Relaxed structures: F-43m BP(100) on F-43m CdTe(100)

4 cells of BP(100) on 2 of CdTe(100), with [01-1] along [001]; the film is strained by +1.9% and +1.9% in the plane and −1.0% along its normal. The learned potential PET-MAD placed the film on the substrate, for up to three pairs of terminations. DFT then relaxed up to 6 Å on each side of the interface, with the rest of the substrate held and the rest of the film rigid, and the same atoms of each slab alone.

The interface (40 B, 14 Cd, 40 P and 14 Te atoms), relaxed in r2SCAN+rVV10:
108
Lattice="4.6152 4.6152 0 -4.6152 4.6152 0 0 0 60.48" pbc="T T F"
Te -0.024 2.299 7.059
Cd 0.002 0.595 9.129
Cd 0.013 4.02 9.12
Te -2.304 4.622 10.643
Te 2.309 4.622 10.655
Cd -2.283 6.926 12.299
Cd 2.286 6.935 12.3
Te 0 2.308 13.921
Te 0 6.923 13.921
Cd 0 0 15.553
Cd 0 4.615 15.553
Te -2.308 4.615 17.184
Te 2.308 4.615 17.184
Cd -2.308 2.308 18.816
Cd 2.308 2.308 18.816
Te 0 2.308 20.448
Te 0 6.923 20.448
Cd 0 0 22.08
Cd 0 4.615 22.08
Te -2.308 4.615 23.711
Te 2.308 4.615 23.711
Cd -2.209 2.302 25.303
Cd -2.251 6.908 25.357
Te 0.045 2.513 26.951
Te 0.111 6.955 26.982
Cd -0.098 0.171 28.457
Cd -0.034 4.891 28.867
Te 1.599 1.768 30.476
P 3.484 3.758 30.565
P -1.074 3.758 30.786
B 0.21 2.83 31.915
B -1.982 5.039 31.938
B 3.002 4.575 32.199
B -0.26 7.85 32.181
P -0.86 1.564 33.028
P -3.262 3.971 33.028
P 1.423 3.866 33.095
P -0.949 6.256 33.094
B -2.085 2.743 34.112
B 0.27 0.481 34.244
B 0.266 5.091 34.164
B 2.497 2.705 34.278
P -0.918 3.909 35.278
P 3.697 3.907 35.327
P 1.404 6.225 35.301
P 1.383 1.591 35.396
B 2.55 5.066 36.445
B 0.242 7.372 36.443
B 0.223 2.762 36.457
B -2.063 5.047 36.458
P -0.916 1.6 37.574
P -3.223 3.908 37.574
P 1.392 3.907 37.574
P -0.916 6.215 37.574
B 0.238 0.446 38.695
B -2.07 2.754 38.695
B 2.546 2.754 38.695
B 0.238 5.061 38.695
P 1.392 1.6 39.815
P -0.916 3.907 39.815
P 3.699 3.908 39.815
P 1.392 6.215 39.815
B 0.238 2.754 40.936
B -2.07 5.061 40.936
B 2.546 5.061 40.936
B 0.238 7.369 40.936
P -0.916 1.6 42.057
P -3.223 3.908 42.057
P 1.392 3.907 42.057
P -0.916 6.215 42.057
B 0.238 0.446 43.177
B -2.07 2.754 43.177
B 2.546 2.754 43.177
B 0.238 5.061 43.177
P 1.392 1.6 44.298
P -0.916 3.907 44.298
P 3.699 3.908 44.298
P 1.392 6.215 44.298
B 0.238 2.754 45.418
B -2.07 5.061 45.418
B 2.546 5.061 45.418
B 0.238 7.369 45.418
P -0.916 1.6 46.539
P -3.223 3.908 46.539
P 1.392 3.907 46.539
P -0.916 6.215 46.539
B 0.238 0.446 47.659
B -2.07 2.754 47.659
B 2.546 2.754 47.659
B 0.238 5.061 47.659
P 1.392 1.6 48.794
P -0.915 3.907 48.761
P 3.7 3.907 48.761
P 1.392 6.216 48.794
B 0.211 2.782 49.901
B -2.04 5.032 49.898
B 2.575 5.032 49.898
B 0.211 7.397 49.901
P -0.915 1.598 51.043
P -3.223 3.91 51.042
P 1.393 3.91 51.042
P -0.915 6.213 51.043
B 0.569 0.778 52.006
B -2.399 2.425 52.004
B 2.216 2.425 52.004
B 0.569 5.394 52.006
P 1.369 1.626 53.452
P 1.369 6.241 53.452

The strained slab of F-43m BP(100) alone (40 B and 40 P atoms), relaxed in r2SCAN+rVV10:
80
Lattice="4.6152 4.6152 0 -4.6152 4.6152 0 0 0 35.84" pbc="T T F"
P -1.302 3.496 6.618
P 3.313 3.496 6.617
B -0.044 3.047 7.905
B -1.75 4.754 7.905
B 2.865 4.754 7.904
B -0.044 7.663 7.904
P -0.847 1.554 8.907
P -3.243 3.951 8.907
P 1.372 3.951 8.907
P -0.846 6.169 8.907
B -2.061 2.736 10.025
B 2.554 2.736 10.025
B 0.298 0.48 10.098
B 0.299 5.096 10.098
P 1.432 1.614 11.205
P -0.887 3.91 11.166
P 3.728 3.91 11.167
P 1.433 6.23 11.206
B 0.268 2.768 12.31
B -2.03 5.065 12.31
B 2.585 5.066 12.31
B 0.268 7.383 12.31
P -0.882 1.608 13.434
P -3.189 3.916 13.434
P 1.426 3.916 13.434
P -0.881 6.224 13.434
B 0.272 0.455 14.554
B -2.035 2.762 14.554
B 2.58 2.762 14.554
B 0.272 5.07 14.554
P 1.426 1.608 15.675
P -0.881 3.916 15.675
P 3.734 3.916 15.675
P 1.426 6.224 15.675
B 0.272 2.762 16.795
B -2.035 5.07 16.795
B 2.58 5.07 16.795
B 0.272 7.377 16.795
P -0.882 1.608 17.916
P -3.189 3.916 17.916
P 1.426 3.916 17.916
P -0.881 6.224 17.916
B 0.272 0.455 19.037
B -2.035 2.762 19.037
B 2.58 2.762 19.037
B 0.272 5.07 19.037
P 1.426 1.608 20.157
P -0.881 3.916 20.157
P 3.734 3.916 20.157
P 1.426 6.224 20.157
B 0.272 2.762 21.278
B -2.035 5.07 21.278
B 2.58 5.07 21.278
B 0.272 7.377 21.278
P -0.882 1.608 22.398
P -3.189 3.916 22.398
P 1.426 3.916 22.398
P -0.881 6.224 22.398
B 0.272 0.455 23.519
B -2.035 2.762 23.519
B 2.58 2.762 23.519
B 0.272 5.07 23.519
P -0.881 3.915 24.621
P 3.735 3.915 24.621
P 1.427 1.609 24.654
P 1.427 6.224 24.654
B 0.245 2.791 25.76
B -2.005 5.041 25.757
B 2.61 5.041 25.757
B 0.245 7.406 25.76
P -0.881 1.607 26.902
P -3.188 3.919 26.902
P 1.427 3.919 26.902
P -0.881 6.222 26.902
B 0.603 0.787 27.866
B -2.365 2.434 27.864
B 2.251 2.434 27.864
B 0.603 5.402 27.866
P 1.403 1.634 29.312
P 1.403 6.25 29.312

The interface (40 B, 14 Cd, 40 P and 14 Te atoms), relaxed in r2SCAN+rVV10:
108
Lattice="4.6152 4.6152 0 -4.6152 4.6152 0 0 0 56" pbc="T T F"
Cd 2.305 2.304 6.533
Te -0.323 2.311 6.569
Te 0.319 6.923 6.564
Cd 0 0.001 8.245
Cd 0 4.618 8.248
Te -2.309 4.63 9.895
Te 2.308 4.602 9.895
Cd -2.308 2.308 11.52
Cd 2.308 2.308 11.52
Te 0 2.308 13.152
Te 0 6.923 13.152
Cd 0 0 14.784
Cd 0 4.615 14.784
Te -2.308 4.615 16.415
Te 2.308 4.615 16.415
Cd -2.308 2.308 18.047
Cd 2.308 2.308 18.047
Te 0 2.308 19.679
Te 0 6.923 19.679
Cd 0 0 21.31
Cd 0 4.615 21.31
Te -2.31 4.741 22.917
Te 2.321 4.709 22.958
Cd -2.313 2.536 24.593
Cd 2.439 2.452 24.633
Te 0.027 1.716 26.075
Te 0.128 6.218 26.095
Cd 2.286 4.359 27.091
B -0.747 7.408 27.822
B -0.515 2.569 27.998
P -1.82 6.191 28.927
P 0.47 8.479 28.919
P 0.456 3.847 28.994
P 2.787 6.221 28.978
B 1.656 2.692 30.086
B -0.686 5.043 30.07
B 3.967 5.016 30.069
B 1.615 7.355 30.075
P 0.485 1.559 31.216
P -1.839 3.884 31.212
P 2.784 3.885 31.209
P 0.483 6.179 31.21
B -0.675 2.723 32.325
B -2.98 5.03 32.345
B 1.635 5.031 32.34
B -0.672 7.338 32.327
P 0.479 3.877 33.459
P -1.827 6.187 33.461
P 2.787 6.186 33.461
P 0.479 8.49 33.462
B 1.634 2.724 34.585
B -0.674 5.031 34.585
B 3.941 5.031 34.585
B 1.634 7.339 34.585
P 0.48 1.57 35.706
P -1.827 3.877 35.706
P 2.788 3.877 35.706
P 0.48 6.185 35.706
B -0.674 2.724 36.826
B -2.981 5.031 36.826
B 1.634 5.031 36.826
B -0.674 7.339 36.826
P 0.48 3.877 37.947
P -1.828 6.185 37.947
P 2.788 6.185 37.947
P 0.48 8.493 37.947
B 1.634 2.724 39.067
B -0.674 5.031 39.067
B 3.941 5.031 39.067
B 1.634 7.339 39.067
P 0.48 1.57 40.188
P -1.827 3.877 40.188
P 2.788 3.877 40.188
P 0.48 6.185 40.188
B -0.674 2.724 41.308
B -2.981 5.031 41.308
B 1.634 5.031 41.308
B -0.674 7.339 41.308
P 0.48 3.877 42.429
P -1.828 6.185 42.429
P 2.788 6.185 42.429
P 0.48 8.493 42.429
B 1.634 2.724 43.55
B -0.674 5.031 43.55
B 3.941 5.031 43.55
B 1.634 7.339 43.55
P 0.48 1.57 44.67
P -1.827 3.877 44.67
P 2.788 3.877 44.67
P 0.48 6.185 44.67
B -0.673 2.725 45.787
B -2.98 5.031 45.791
B 1.635 5.031 45.791
B -0.673 7.34 45.787
P 0.477 3.874 46.903
P -1.822 6.192 46.902
P 2.793 6.192 46.902
P 0.477 8.489 46.903
B 1.636 2.725 48.036
B -0.674 5.033 48.035
B 3.942 5.033 48.035
B 1.636 7.341 48.036
P 0.395 1.655 49.219
P -1.742 3.794 49.225
P 2.873 3.794 49.225
P 0.395 6.27 49.219
B -2.984 5.03 49.488
B 1.631 5.03 49.488

The strained slab of F-43m BP(100) alone (40 B and 40 P atoms), relaxed in r2SCAN+rVV10:
80
Lattice="4.6152 4.6152 0 -4.6152 4.6152 0 0 0 34.56" pbc="T T F"
B -0.666 2.706 6.897
B -0.665 7.32 6.897
P 0.58 3.952 7.074
P -1.911 6.074 7.074
P 2.703 6.075 7.074
P 0.58 8.566 7.074
B 1.642 2.705 8.305
B -0.665 5.013 8.306
B 3.949 5.013 8.305
B 1.642 7.321 8.306
P 0.494 1.545 9.424
P -1.826 3.866 9.425
P 2.789 3.866 9.424
P 0.494 6.161 9.425
B -0.666 2.705 10.545
B -0.667 7.321 10.545
B -2.974 5.013 10.555
B 1.641 5.013 10.555
P 0.487 3.858 11.673
P -1.819 6.167 11.673
P 2.796 6.167 11.673
P 0.487 8.473 11.673
B 1.641 2.705 12.798
B -0.667 5.012 12.798
B 3.949 5.012 12.798
B 1.641 7.32 12.798
P 0.487 1.551 13.918
P -1.82 3.859 13.918
P 2.795 3.859 13.918
P 0.487 6.166 13.918
B -0.667 2.705 15.039
B -2.974 5.012 15.039
B 1.641 5.012 15.039
B -0.667 7.32 15.039
P 0.487 3.859 16.16
P -1.82 6.166 16.16
P 2.795 6.166 16.16
P 0.487 8.474 16.16
B 1.641 2.705 17.28
B -0.667 5.012 17.28
B 3.949 5.012 17.28
B 1.641 7.32 17.28
P 0.487 1.551 18.401
P -1.82 3.859 18.401
P 2.795 3.859 18.401
P 0.487 6.166 18.401
B -0.667 2.705 19.521
B -2.974 5.012 19.521
B 1.641 5.012 19.521
B -0.667 7.32 19.521
P 0.487 3.859 20.642
P -1.82 6.166 20.642
P 2.795 6.166 20.642
P 0.487 8.474 20.642
B 1.641 2.705 21.762
B -0.667 5.012 21.762
B 3.949 5.012 21.762
B 1.641 7.32 21.762
P 0.487 1.551 22.883
P -1.82 3.859 22.883
P 2.795 3.859 22.883
P 0.487 6.166 22.883
B -0.666 2.706 23.999
B -2.973 5.013 24.003
B 1.643 5.013 24.003
B -0.666 7.321 23.999
P 0.484 3.855 25.116
P -1.815 6.173 25.115
P 2.8 6.173 25.115
P 0.484 8.47 25.116
B 1.643 2.707 26.248
B -0.667 5.014 26.248
B 3.949 5.014 26.248
B 1.643 7.322 26.248
P 0.402 1.636 27.432
P -1.735 3.775 27.438
P 2.88 3.775 27.438
P 0.402 6.251 27.432
B -2.977 5.011 27.7
B 1.638 5.011 27.7

The interface (40 B, 14 Cd, 40 P and 14 Te atoms), relaxed in r2SCAN+rVV10:
108
Lattice="4.6152 4.6152 0 -4.6152 4.6152 0 0 0 57.6" pbc="T T F"
Cd 2.305 2.304 6.719
Te -0.323 2.311 6.755
Te 0.319 6.923 6.751
Cd 0 0.001 8.431
Cd 0 4.618 8.435
Te -2.309 4.63 10.082
Te 2.308 4.602 10.081
Cd -2.308 2.308 11.707
Cd 2.308 2.308 11.707
Te 0 2.308 13.338
Te 0 6.923 13.338
Cd 0 0 14.97
Cd 0 4.615 14.97
Te -2.308 4.615 16.602
Te 2.308 4.615 16.602
Cd -2.308 2.308 18.233
Cd 2.308 2.308 18.233
Te 0 2.308 19.865
Te 0 6.923 19.865
Cd 0 0 21.497
Cd 0 4.615 21.497
Te -2.312 4.745 23.127
Te 2.309 4.694 23.113
Cd -2.259 2.463 24.708
Cd 1.959 2.503 24.808
Te -0.134 6.431 26.04
Te -0.163 1.687 26.47
Cd -1.814 4.978 27.872
P 0.934 7.733 27.977
P 0.981 3.218 28.197
B 1.77 1.907 29.461
B -0.29 3.948 29.491
B 1.4 6.873 29.602
B 0.074 8.208 29.599
P -1.606 2.955 30.515
P -3.852 5.219 30.503
P 0.687 5.287 30.508
P -1.523 7.501 30.497
B -0.439 1.754 31.621
B 1.931 4.123 31.603
B -2.686 4.132 31.696
B -0.468 6.349 31.713
P 0.743 2.939 32.73
P -1.577 5.238 32.845
P 3.047 5.245 32.778
P 0.733 7.551 32.769
B -0.405 4.08 33.911
B -2.734 6.409 33.912
B 1.888 6.401 33.902
B -0.414 8.702 33.903
P -1.57 2.937 35.03
P -3.878 5.245 35.03
P 0.737 5.245 35.03
P -1.57 7.552 35.03
B -0.417 1.783 36.15
B -2.724 4.091 36.15
B 1.891 4.091 36.15
B -0.417 6.398 36.15
P 0.737 2.937 37.271
P -1.57 5.245 37.271
P 3.045 5.245 37.271
P 0.737 7.552 37.271
B -0.417 4.091 38.392
B -2.724 6.398 38.392
B 1.891 6.398 38.392
B -0.417 8.706 38.392
P -1.57 2.937 39.512
P -3.878 5.245 39.512
P 0.737 5.245 39.512
P -1.57 7.552 39.512
B -0.417 1.783 40.633
B -2.724 4.091 40.633
B 1.891 4.091 40.633
B -0.417 6.398 40.633
P 0.737 2.937 41.753
P -1.57 5.245 41.753
P 3.045 5.245 41.753
P 0.737 7.552 41.753
B -0.417 4.091 42.874
B -2.724 6.398 42.874
B 1.891 6.398 42.874
B -0.417 8.706 42.874
P -1.57 2.937 43.995
P -3.878 5.245 43.995
P 0.737 5.245 43.995
P -1.57 7.552 43.995
B -0.417 1.783 45.115
B -2.724 4.091 45.115
B 1.891 4.091 45.115
B -0.417 6.398 45.115
P 0.738 2.936 46.217
P 0.738 7.551 46.217
P -1.57 5.245 46.25
P 3.045 5.245 46.25
B -0.387 4.062 47.353
B -2.751 6.427 47.356
B 1.864 6.427 47.356
B -0.387 8.677 47.353
P -1.57 2.94 48.498
P -3.877 5.243 48.498
P 0.738 5.243 48.498
P -1.57 7.555 48.498
B -0.746 1.455 49.46
B -2.393 4.423 49.462
B 2.222 4.423 49.462
B -0.746 6.07 49.46
P -1.594 5.271 50.908
P 3.022 5.271 50.908
